Relaxed structures: P63/mmc TaS2(0001) on Fm-3m CdO(100)

6 cells of TaS2(0001) on 5 of CdO(100), with [11-20] along [011]; the film is strained by +0.2% and −3.6% in the plane and +1.6% along its normal. The learned potential PET-MAD placed the film on the substrate, for up to three pairs of terminations. DFT then relaxed up to 6 Å on each side of the interface, with the rest of the substrate held and the rest of the film rigid, and the same atoms of each slab alone.

The interface (50 Cd, 50 O, 24 S and 12 Ta atoms), relaxed in r2SCAN+rVV10:
136
Lattice="3.3274 0 0 0 16.6369 0 0 0 48" pbc="T T F"
O 0 -0.001 7.409
Cd 1.665 1.662 7.416
O 0 3.326 7.409
Cd 1.665 4.989 7.416
O 0 6.654 7.409
Cd 1.665 8.317 7.416
O 0 9.981 7.409
Cd 1.665 11.644 7.416
O 0 13.308 7.409
Cd 1.665 14.972 7.416
Cd 3.325 3.325 9.74
Cd 3.325 6.652 9.74
Cd 3.325 9.98 9.74
Cd 3.325 13.307 9.74
Cd 3.325 16.635 9.74
O 1.66 1.662 9.752
O 1.66 4.989 9.752
O 1.66 8.317 9.752
O 1.66 11.644 9.752
O 1.66 14.971 9.752
O 0 0 12.081
Cd 1.664 1.664 12.081
O 0 3.327 12.081
Cd 1.664 4.991 12.081
O 0 6.655 12.081
Cd 1.664 8.319 12.081
O 0 9.982 12.081
Cd 1.664 11.646 12.081
O 0 13.31 12.081
Cd 1.664 14.973 12.081
Cd 0 0 14.433
O 1.664 1.664 14.433
Cd 0 3.327 14.433
O 1.664 4.991 14.433
Cd 0 6.655 14.433
O 1.664 8.319 14.433
Cd 0 9.982 14.433
O 1.664 11.646 14.433
Cd 0 13.31 14.433
O 1.664 14.973 14.433
O 0 0 16.786
Cd 1.664 1.664 16.786
O 0 3.327 16.786
Cd 1.664 4.991 16.786
O 0 6.655 16.786
Cd 1.664 8.319 16.786
O 0 9.982 16.786
Cd 1.664 11.646 16.786
O 0 13.31 16.786
Cd 1.664 14.973 16.786
Cd 0 0 19.139
O 1.664 1.664 19.139
Cd 0 3.327 19.139
O 1.664 4.991 19.139
Cd 0 6.655 19.139
O 1.664 8.319 19.139
Cd 0 9.982 19.139
O 1.664 11.646 19.139
Cd 0 13.31 19.139
O 1.664 14.973 19.139
O 0 0 21.492
Cd 1.664 1.664 21.492
O 0 3.327 21.492
Cd 1.664 4.991 21.492
O 0 6.655 21.492
Cd 1.664 8.319 21.492
O 0 9.982 21.492
Cd 1.664 11.646 21.492
O 0 13.31 21.492
Cd 1.664 14.973 21.492
Cd 0 0 23.845
O 1.664 1.664 23.845
Cd 0 3.327 23.845
O 1.664 4.991 23.845
Cd 0 6.655 23.845
O 1.664 8.319 23.845
Cd 0 9.982 23.845
O 1.664 11.646 23.845
Cd 0 13.31 23.845
O 1.664 14.973 23.845
O 0.013 -0.001 26.16
Cd 1.666 1.665 26.173
O 3.319 3.331 26.159
Cd 1.661 4.992 26.178
O 0.007 6.659 26.169
Cd 1.671 8.318 26.186
O 0.002 9.982 26.173
Cd 1.659 11.647 26.185
O 3.321 13.306 26.168
Cd 1.669 14.974 26.177
O 1.684 1.666 28.439
O 1.705 14.98 28.45
Cd 0.031 0.006 28.533
Cd 3.305 3.324 28.532
O 1.603 4.985 28.452
Cd 0.013 6.646 28.545
O 1.757 8.315 28.47
Cd 0.005 9.984 28.548
O 1.585 11.65 28.47
Cd 3.315 13.32 28.543
S 2.557 0.277 31.307
S 0.875 3.094 31.295
S 2.556 5.902 31.342
S 0.876 8.666 31.411
S 2.554 11.391 31.424
S 0.871 14.128 31.366
Ta 0.885 1.225 32.869
Ta 2.545 4.005 32.879
Ta 0.888 6.777 32.946
Ta 2.543 15.075 32.92
Ta 2.542 9.537 33.008
Ta 0.885 12.305 32.992
S 2.549 0.328 34.441
S 0.881 3.081 34.433
S 2.551 5.833 34.484
S 0.878 14.2 34.508
S 0.879 8.607 34.557
S 2.548 11.405 34.566
S 2.546 2.219 37.467
S 0.882 4.992 37.467
S 2.546 7.765 37.467
S 0.882 10.537 37.467
S 2.546 13.31 37.467
S 0.882 16.083 37.467
Ta 0.88 1.308 39.031
Ta 2.544 4.081 39.031
Ta 0.88 6.854 39.031
Ta 2.544 9.627 39.031
Ta 0.88 12.4 39.031
Ta 2.544 15.173 39.031
S 2.545 2.219 40.609
S 0.881 4.992 40.609
S 2.545 7.765 40.609
S 0.881 10.537 40.609
S 2.545 13.31 40.609
S 0.881 16.083 40.609

The strained slab of P63/mmc TaS2(0001) alone (24 S and 12 Ta atoms), relaxed in r2SCAN+rVV10:
36
Lattice="3.3274 0 0 0 16.6369 0 0 0 22.4" pbc="T T F"
S 2.555 0.356 6.573
S 0.892 3.129 6.573
S 2.555 5.902 6.573
S 0.892 8.675 6.573
S 2.555 11.448 6.573
S 0.892 14.221 6.573
Ta 0.891 1.27 8.148
Ta 2.555 4.043 8.148
Ta 0.891 6.816 8.148
Ta 2.555 9.589 8.148
Ta 0.891 12.361 8.148
Ta 2.555 15.134 8.148
S 2.555 0.356 9.715
S 0.891 3.129 9.715
S 2.555 5.902 9.715
S 0.891 8.675 9.715
S 2.555 11.447 9.715
S 0.891 14.22 9.715
S 2.556 2.214 12.686
S 0.893 4.986 12.686
S 2.556 7.759 12.686
S 0.893 10.532 12.686
S 2.556 13.305 12.686
S 0.893 16.078 12.686
Ta 0.891 1.303 14.251
Ta 2.554 4.076 14.251
Ta 0.891 6.849 14.251
Ta 2.554 9.621 14.251
Ta 0.891 12.394 14.251
Ta 2.554 15.167 14.251
S 2.555 2.213 15.829
S 0.892 4.986 15.829
S 2.555 7.759 15.829
S 0.892 10.532 15.829
S 2.555 13.305 15.829
S 0.892 16.078 15.829
